Relaxed crystal structures

KHg4Ga5S12 (P1), relaxed in r2SCAN:
{"group": "P1", "cell": {"a": 8.743, "b": 8.694, "c": 8.385, "alpha": 106.9, "beta": 107.63, "gamma": 108.16}, "sites": [["K", "1a", 0.0081, 0.0039, 0.0123], ["Hg", "1a", 0.9464, 0.5075, 0.3437], ["Hg", "1a", 0.6285, 0.712, 0.3984], ["Hg", "1a", 0.3437, 0.9311, 0.5147], ["Hg", "1a", 0.0242, 0.1836, 0.5576], ["Ga", "1a", 0.7087, 0.3983, 0.635], ["Ga", "1a", 0.4106, 0.6266, 0.7169], ["Ga", "1a", 0.4529, 0.3093, 0.9367], ["Ga", "1a", 0.1684, 0.5605, 0.0162], ["Ga", "1a", 0.5609, 0.0231, 0.1771], ["S", "1a", 0.6665, 0.2266, 0.068], ["S", "1a", 0.3485, 0.4381, 0.1342], ["S", "1a", 0.077, 0.7127, 0.205], ["S", "1a", 0.7641, 0.9217, 0.2671], ["S", "1a", 0.4691, 0.1571, 0.3833], ["S", "1a", 0.1839, 0.4011, 0.4544], ["S", "1a", 0.8571, 0.634, 0.5926], ["S", "1a", 0.5807, 0.8577, 0.6819], ["S", "1a", 0.2106, 0.0578, 0.7238], ["S", "1a", 0.9106, 0.3152, 0.7909], ["S", "1a", 0.6021, 0.5151, 0.8467], ["S", "1a", 0.312, 0.7658, 0.9231]]}

In3GaS6 (I41/amd), relaxed in r2SCAN:
{"group": "I4_1/amd", "origin": 2, "cell": {"a": 7.527, "c": 32.138}, "sites": [["Ga", "8e", 0, 0.25, 0.205], ["In", "8c", 0, 0, 0], ["In", "16h", 0, 0.9869, 0.3311], ["S", "16h", 0, 0.0066, 0.2483], ["S", "16h", 0, 0.0095, 0.0777], ["S", "16h", 0, 0.0083, 0.4141]]}

Zn5Ga3Al2As5S5 (Pmm2), relaxed in r2SCAN:
{"group": "Pmm2", "cell": {"a": 3.925, "b": 19.508, "c": 5.531}, "sites": [["Ga", "1a", 0, 0, 0], ["As", "1c", 0.5, 0, 0.2553], ["Ga", "2h", 0.5, 0.1036, 0.4993], ["As", "2g", 0, 0.1049, 0.7565], ["Al", "2g", 0, 0.2079, 0.0101], ["As", "2h", 0.5, 0.2088, 0.2637], ["Zn", "2h", 0.5, 0.3057, 0.5323], ["S", "2g", 0, 0.3084, 0.7836], ["Zn", "2g", 0, 0.4042, 0.0486], ["S", "2h", 0.5, 0.4048, 0.2887], ["Zn", "1d", 0.5, 0.5, 0.5469], ["S", "1b", 0, 0.5, 0.7893]]}

LiGa3As2S2 (P-4m2), relaxed in r2SCAN:
{"group": "P-4m2", "cell": {"a": 3.904, "c": 11.216}, "sites": [["Li", "1a", 0, 0, 0], ["S", "2g", 0, 0.5, 0.128], ["Ga", "2f", 0.5, 0.5, 0.2438], ["As", "2g", 0, 0.5, 0.6284], ["Ga", "1d", 0, 0, 0.5]]}

HgGa2Se2S2 (C2), relaxed in r2SCAN:
{"group": "I2", "cell": {"a": 5.761, "b": 10.533, "c": 5.652, "beta": 91.52}, "sites": [["Hg", "2a", 0, 0, 0], ["Ga", "2a", 0, 0.5025, 0], ["Ga", "2b", 0.5, 0.2441, 0], ["S", "4c", 0.279, 0.1344, 0.2637], ["Se", "4c", 0.7201, 0.8591, 0.2579]]}

HgInGaSe2S2 (C2), relaxed in r2SCAN:
{"group": "I2", "cell": {"a": 5.748, "b": 11.134, "c": 5.664, "beta": 91.12}, "sites": [["Hg", "2a", 0, 0, 0], ["Ga", "2a", 0, 0.5036, 0], ["In", "2b", 0.5, 0.2454, 0], ["S", "4c", 0.2618, 0.1278, 0.2823], ["Se", "4c", 0.7038, 0.8668, 0.2437]]}

KHg4Ga5Se6S6 (P1), relaxed in r2SCAN:
{"group": "P1", "cell": {"a": 8.897, "b": 8.899, "c": 8.633, "alpha": 106.75, "beta": 107.57, "gamma": 108.16}, "sites": [["K", "1a", -0.012, -0.0301, -0.0071], ["Hg", "1a", 0.9439, 0.5075, 0.3445], ["Hg", "1a", 0.6314, 0.7151, 0.4019], ["Hg", "1a", 0.3437, 0.9327, 0.5147], ["Hg", "1a", 0.0308, 0.1891, 0.5591], ["Ga", "1a", 0.7104, 0.4047, 0.6315], ["Ga", "1a", 0.4023, 0.6252, 0.7085], ["Ga", "1a", 0.4525, 0.3047, 0.933], ["Ga", "1a", 0.1679, 0.5601, 0.0255], ["Ga", "1a", 0.5669, 0.0193, 0.1836], ["Se", "1a", 0.6783, 0.219, 0.0616], ["Se", "1a", 0.3485, 0.4282, 0.1446], ["S", "1a", 0.0806, 0.7088, 0.213], ["S", "1a", 0.7685, 0.9246, 0.281], ["Se", "1a", 0.4577, 0.1592, 0.3776], ["S", "1a", 0.1801, 0.4037, 0.4571], ["S", "1a", 0.8567, 0.6333, 0.587], ["S", "1a", 0.5699, 0.8485, 0.6705], ["S", "1a", 0.2149, 0.0625, 0.7183], ["Se", "1a", 0.9055, 0.3062, 0.7901], ["Se", "1a", 0.6123, 0.5302, 0.8566], ["Se", "1a", 0.303, 0.7703, 0.9221]]}

KHg4Ga5Se6S6 (P1), relaxed in r2SCAN:
{"group": "P1", "cell": {"a": 8.905, "b": 8.752, "c": 8.761, "alpha": 107.47, "beta": 107.47, "gamma": 107.43}, "sites": [["K", "1a", 0.0275, -0.0299, 0.014], ["Hg", "1a", 0.9281, 0.5113, 0.3469], ["Hg", "1a", 0.6334, 0.71, 0.3948], ["Hg", "1a", 0.187, 0.5575, 0.0321], ["Hg", "1a", 0.5797, 0.019, 0.165], ["Ga", "1a", 0.327, 0.9408, 0.4914], ["Ga", "1a", 0.0132, 0.1768, 0.5561], ["Ga", "1a", 0.7049, 0.3954, 0.635], ["Ga", "1a", 0.3854, 0.6244, 0.7084], ["Ga", "1a", 0.4827, 0.3284, 0.9506], ["S", "1a", 0.6961, 0.2482, 0.0556], ["S", "1a", 0.3816, 0.4215, 0.1505], ["S", "1a", 0.0901, 0.7288, 0.245], ["S", "1a", 0.8098, 0.9291, 0.3074], ["S", "1a", 0.8514, 0.6297, 0.5974], ["S", "1a", 0.3016, 0.7659, 0.9041], ["Se", "1a", 0.447, 0.1546, 0.3881], ["Se", "1a", 0.1554, 0.3699, 0.4471], ["Se", "1a", 0.5403, 0.8582, 0.6446], ["Se", "1a", 0.22, 0.072, 0.7054], ["Se", "1a", 0.8976, 0.2738, 0.764], ["Se", "1a", 0.6195, 0.5509, 0.8596]]}

KHg4InGa4Se6S6 (P1), relaxed in r2SCAN:
{"group": "P1", "cell": {"a": 8.817, "b": 8.867, "c": 8.907, "alpha": 107.84, "beta": 106.6, "gamma": 107.71}, "sites": [["K", "1a", 0.9692, 0.9874, 0.956], ["Hg", "1a", 0.9316, 0.4897, 0.3222], ["Hg", "1a", 0.6017, 0.6844, 0.3977], ["Hg", "1a", 0.3101, 0.9235, 0.4893], ["Hg", "1a", 0.4718, 0.3107, 0.9319], ["Ga", "1a", 0.0252, 0.1774, 0.5668], ["Ga", "1a", 0.7133, 0.4121, 0.627], ["Ga", "1a", 0.403, 0.6237, 0.7075], ["Ga", "1a", 0.1726, 0.5537, 0.024], ["In", "1a", 0.5747, 0.0262, 0.1817], ["S", "1a", 0.7018, 0.212, 0.0542], ["S", "1a", 0.3372, 0.4334, 0.1387], ["S", "1a", 0.0649, 0.6929, 0.1942], ["S", "1a", 0.8538, 0.6273, 0.5655], ["S", "1a", 0.5388, 0.8449, 0.6487], ["S", "1a", 0.1844, 0.0588, 0.6956], ["Se", "1a", 0.7995, 0.919, 0.3071], ["Se", "1a", 0.4539, 0.173, 0.3865], ["Se", "1a", 0.1666, 0.3701, 0.4589], ["Se", "1a", 0.9103, 0.3008, 0.7705], ["Se", "1a", 0.6391, 0.5635, 0.8546], ["Se", "1a", 0.2935, 0.7594, 0.9131]]}

CsHg4In2Ga3Se6S6 (P1), relaxed in r2SCAN:
{"group": "P1", "cell": {"a": 8.994, "b": 9.001, "c": 8.979, "alpha": 107.47, "beta": 107.38, "gamma": 107.71}, "sites": [["Cs", "1a", 0.9958, 0.9976, 0.9882], ["Hg", "1a", 0.9203, 0.4739, 0.3096], ["Hg", "1a", 0.6173, 0.6999, 0.4036], ["Hg", "1a", 0.3123, 0.9197, 0.4766], ["Hg", "1a", 0.4586, 0.2997, 0.932], ["Ga", "1a", 0.0283, 0.1767, 0.5601], ["In", "1a", 0.719, 0.4088, 0.6268], ["In", "1a", 0.4081, 0.632, 0.714], ["Ga", "1a", 0.1871, 0.5599, 0.0343], ["Ga", "1a", 0.574, 0.0297, 0.1851], ["S", "1a", 0.679, 0.1941, 0.0595], ["S", "1a", 0.3536, 0.4451, 0.1489], ["S", "1a", 0.0651, 0.6784, 0.1936], ["S", "1a", 0.866, 0.6368, 0.5559], ["S", "1a", 0.5528, 0.8631, 0.6444], ["S", "1a", 0.1878, 0.0546, 0.677], ["Se", "1a", 0.7844, 0.9334, 0.3024], ["Se", "1a", 0.4495, 0.1544, 0.3607], ["Se", "1a", 0.159, 0.3614, 0.4461], ["Se", "1a", 0.9377, 0.3024, 0.7797], ["Se", "1a", 0.6465, 0.5575, 0.8743], ["Se", "1a", 0.3072, 0.7801, 0.9413]]}

RbHg4In2Ga3Se6S6 (P1), relaxed in r2SCAN:
{"group": "P1", "cell": {"a": 8.96, "b": 8.972, "c": 8.95, "alpha": 107.47, "beta": 107.33, "gamma": 107.77}, "sites": [["Rb", "1a", 0.9923, 0.9959, 0.9823], ["Hg", "1a", 0.9213, 0.4758, 0.3113], ["Hg", "1a", 0.617, 0.6989, 0.4015], ["Hg", "1a", 0.314, 0.9209, 0.4788], ["Hg", "1a", 0.461, 0.3014, 0.9328], ["Ga", "1a", 0.0283, 0.1757, 0.5601], ["In", "1a", 0.7183, 0.4081, 0.6268], ["In", "1a", 0.4078, 0.6322, 0.7132], ["Ga", "1a", 0.186, 0.5596, 0.034], ["Ga", "1a", 0.5739, 0.0294, 0.184], ["S", "1a", 0.6817, 0.1944, 0.0593], ["S", "1a", 0.3514, 0.4428, 0.1484], ["S", "1a", 0.0651, 0.6807, 0.1941], ["S", "1a", 0.8675, 0.6389, 0.5587], ["S", "1a", 0.5562, 0.8646, 0.6457], ["S", "1a", 0.1877, 0.0542, 0.6796], ["Se", "1a", 0.7852, 0.9323, 0.2997], ["Se", "1a", 0.4478, 0.1544, 0.3589], ["Se", "1a", 0.1592, 0.3598, 0.4446], ["Se", "1a", 0.936, 0.2999, 0.7799], ["Se", "1a", 0.6488, 0.561, 0.876], ["Se", "1a", 0.305, 0.7803, 0.9399]]}
